Crystal record: Cs2SnF2I4 (I4/mmm)

This crystal was derived from Cs2MnF2Cl4 (Fmmm; itself a constructed crystal) by replacing Cl by I, then replacing Mn by Sn.

We optimised the atoms and lattice with plane-wave r2SCAN in VASP, keeping the symmetry. We then ran the hybrid HSE06 (VASP) on the result. For comparison we relaxed it with PBEsol (VASP) and the machine-learned potential PET-OMat-S.

Computing times, on virtual CPUs of a shared Intel Xeon server
Method | k-points | One run
r2SCAN (VASP) | 5×5×5 | 2.7 min on 12 CPUs
PBEsol (VASP) | 5×5×5 | 2.4 min on 6 CPUs
HSE06 (VASP) | 3×3×3 | 5.6 min on 16 CPUs
PET-OMat-S | n/a | under 1 s on 1 CPU
One run is the wall time to compute the 9-atom cell from scratch, at fixed geometry with those k-points, plus any analysis of its bands, orbitals and charges, which differs between methods.

A machine-learned potential finds that this structure, once disturbed, distorts and gains at least 31 meV per atom. Spin-orbit coupling is left out of the properties listed below, though the crystal holds I. The formation energy's elemental references include the I2 molecule.

The crystal is tetragonal (I4/mmm). Its primitive cell in POSCAR format:
Cs2SnF2I4
1.0
0 5.8633 5.4187
5.8633 0 5.4187
5.8633 5.8633 0
F I Sn Cs
2 4 1 2
Direct
0.1836 0.1836 0.8164
0.8164 0.8164 0.1836
0.7558 0.2442 0.2442
0.2442 0.7558 0.7558
0.2442 0.7558 0.2442
0.7558 0.2442 0.7558
0 0 0
0.25 0.25 0.25
0.75 0.75 0.75

Cs has 8 I at 3.99 Å; Sn has 2 F at 1.99 and 4 I at 2.86 Å.

Property | Method and value
Band gap (eV) | r2SCAN gives 1.79, HSE06 gives 2.37, PBEsol gives 1.23
Formation energy (eV/atom) | r2SCAN gives −1.755, PBEsol gives −1.617
Volume per atom (Å³) | r2SCAN gives 41.40, PBEsol gives 39.25, PET-OMat-S gives 43.72
Harmonic-mean electron mass (m_e) | r2SCAN gives 0.562

In r2SCAN the gap is direct; the valence edge is mainly I p; the conduction edge is mainly Sn s and I p.

At 0 K, PET-OMat-S finds a vibration that is very soft or unstable.